Relaxed structures from a DFT study of atomic Cl adsorbed on bare amorphous HfO2

They can include metastable forms and reference structures, such as a clean host or a free molecule. Learned potentials proposed many of the starting structures, and made any amorphous part.

A slab (ClH6Hf28O59, net moment 1 μB), relaxed in r2SCAN+rVV10 with the first 49 atoms held:
94
Lattice="11.0452 0 0 -0.3012 10.8186 0 0 0 28" pbc="T T F"
H 3.936 6.808 5
O 4.146 7.473 5.655
H 0.503 1.544 6.021
H 2.618 3.776 6.006
O 1.034 0.885 6.479
O 1.971 3.436 6.627
H 6.892 8.544 6.691
O 1.544 9.102 6.869
O 9.528 8.735 7.066
Hf 3.057 7.979 7.209
H 4.377 10.627 7.22
O 2.018 6.307 7.3
O 4.565 9.685 7.311
O 6.901 8.257 7.61
Hf -0.088 9.996 7.559
O 10.165 4.413 7.75
Hf 2.333 1.742 7.914
O 4.261 1.958 7.916
Hf 1.026 4.792 7.981
H 6.879 6.044 7.958
O 9.872 0.572 8.287
O 6.962 5.309 8.578
O 7.571 2.533 8.751
Hf 8.725 8.243 8.782
O 1.72 0.124 8.932
Hf 5.617 9.168 9.042
O 1.548 3.061 9.13
Hf 8.717 4.309 9.109
O 3.958 7.954 9.117
Hf 5.618 2.347 9.356
O 9.403 6.454 9.389
O 10.53 9.066 9.431
O 5.564 0.263 9.567
Hf 8.797 1.012 9.78
O 7.66 9.826 9.836
O 0.983 5.385 9.872
O 5.046 4.194 9.951
O 6.887 7.56 9.973
O 9.74 2.813 10.215
Hf 6.206 5.764 10.69
O 1.466 8.172 10.661
Hf 0.733 10.249 10.7
Hf -0.152 6.857 10.828
Hf 0.517 3.438 10.92
O 7.726 4.499 10.956
O 4.279 2.079 11.061
O 6.846 1.814 11.203
Hf 3.387 7.977 11.179
O 5.192 9.052 11.168
O 9.929 0.161 11.29
O 4.135 6.118 11.341
O 0.969 1.486 11.367
O 2.83 10.199 11.489
Hf 5.116 0.275 11.62
O 10.303 5.041 11.591
Hf 7.386 8.719 11.744
Hf 3.967 3.946 11.751
O 9.417 8.069 11.853
O 2.012 4.116 12.2
O 6.757 6.897 12.412
O 6.658 10.427 12.587
Hf 7.415 3.094 12.665
O 5.72 4.45 12.668
O 0.475 9.885 12.753
O 0.509 6.826 12.877
Hf 10.72 1.014 13.01
O 10.941 3.097 13.221
O 3.062 8.171 13.238
O 8.725 1.635 13.403
O 4.434 0.368 13.486
Hf 10.366 5.11 13.567
O 3.762 3.021 13.693
O 8.38 4.693 13.677
Hf 10.264 8.567 13.802
O 7.942 8.661 13.942
Hf 2.342 10.167 13.88
O 1.518 1.189 14.06
Hf 1.851 3.199 14.149
O 6.285 2.523 14.234
Hf 7.602 6.537 14.184
Hf 1.999 6.816 14.29
Hf 7.639 10.755 14.273
O 9.678 10.437 14.445
O 3.543 5.56 14.602
O 9.598 6.763 14.616
Hf 5.093 4.324 14.775
O 0.939 5.002 14.759
O 1.026 8.477 14.915
Hf 4.915 1.089 15.3
O 6.343 5.754 15.384
O 6.58 0.113 15.649
O 3.132 10.629 15.639
O 4.829 2.937 16.297
Cl 2.445 2.958 16.588

A slab (ClH6Hf28O59, net moment 1 μB), relaxed in r2SCAN+rVV10 with the first 49 atoms held:
94
Lattice="11.0452 0 0 -0.3012 10.8186 0 0 0 28" pbc="T T F"
H 3.936 6.808 5
O 4.146 7.473 5.655
H 0.503 1.544 6.021
H 2.618 3.776 6.006
O 1.034 0.885 6.479
O 1.971 3.436 6.627
H 6.892 8.544 6.691
O 1.544 9.102 6.869
O 9.528 8.735 7.066
Hf 3.057 7.979 7.209
H 4.377 10.627 7.22
O 2.018 6.307 7.3
O 4.565 9.685 7.311
O 6.901 8.257 7.61
Hf -0.088 9.996 7.559
O 10.165 4.413 7.75
Hf 2.333 1.742 7.914
O 4.261 1.958 7.916
Hf 1.026 4.792 7.981
H 6.879 6.044 7.958
O 9.872 0.572 8.287
O 6.962 5.309 8.578
O 7.571 2.533 8.751
Hf 8.725 8.243 8.782
O 1.72 0.124 8.932
Hf 5.617 9.168 9.042
O 1.548 3.061 9.13
Hf 8.717 4.309 9.109
O 3.958 7.954 9.117
Hf 5.618 2.347 9.356
O 9.403 6.454 9.389
O 10.53 9.066 9.431
O 5.564 0.263 9.567
Hf 8.797 1.012 9.78
O 7.66 9.826 9.836
O 0.983 5.385 9.872
O 5.046 4.194 9.951
O 6.887 7.56 9.973
O 9.74 2.813 10.215
Hf 6.206 5.764 10.69
O 1.466 8.172 10.661
Hf 0.733 10.249 10.7
Hf -0.152 6.857 10.828
Hf 0.517 3.438 10.92
O 7.726 4.499 10.956
O 4.279 2.079 11.061
O 6.846 1.814 11.203
Hf 3.387 7.977 11.179
O 5.192 9.052 11.168
O 9.933 0.169 11.294
O 4.139 6.127 11.32
O 0.977 1.486 11.377
O 2.828 10.197 11.508
Hf 5.096 0.283 11.642
O 10.299 5.042 11.601
Hf 3.962 3.991 11.701
Hf 7.383 8.722 11.745
O 9.425 8.071 11.851
O 1.997 4.139 12.19
O 6.755 6.893 12.402
O 6.655 10.428 12.583
Hf 7.378 3.075 12.676
O 5.708 4.446 12.664
O 0.473 9.88 12.762
O 0.509 6.791 12.889
Hf 10.721 1.014 13.028
O 10.949 3.089 13.214
O 3.057 8.14 13.244
O 8.709 1.637 13.431
O 4.445 0.29 13.546
O 3.775 2.925 13.457
Hf 10.348 5.075 13.584
O 8.361 4.666 13.693
Hf 10.245 8.549 13.805
O 7.93 8.641 13.935
Hf 2.319 10.139 13.903
O 1.517 1.199 14.094
Hf 1.915 3.225 14.098
O 6.188 2.469 14.201
Hf 7.556 6.505 14.18
Hf 1.989 6.779 14.273
Hf 7.625 10.737 14.281
O 3.467 5.402 14.448
O 9.67 10.419 14.446
O 9.571 6.741 14.608
Hf 5.052 4.198 14.787
O 0.923 4.942 14.81
O 1.02 8.451 14.91
O 6.223 5.738 15.309
Hf 4.871 1.013 15.381
O 3.517 2.8 15.521
O 6.575 0.047 15.657
O 3.103 10.559 15.69
Cl 5.669 2.991 17.078
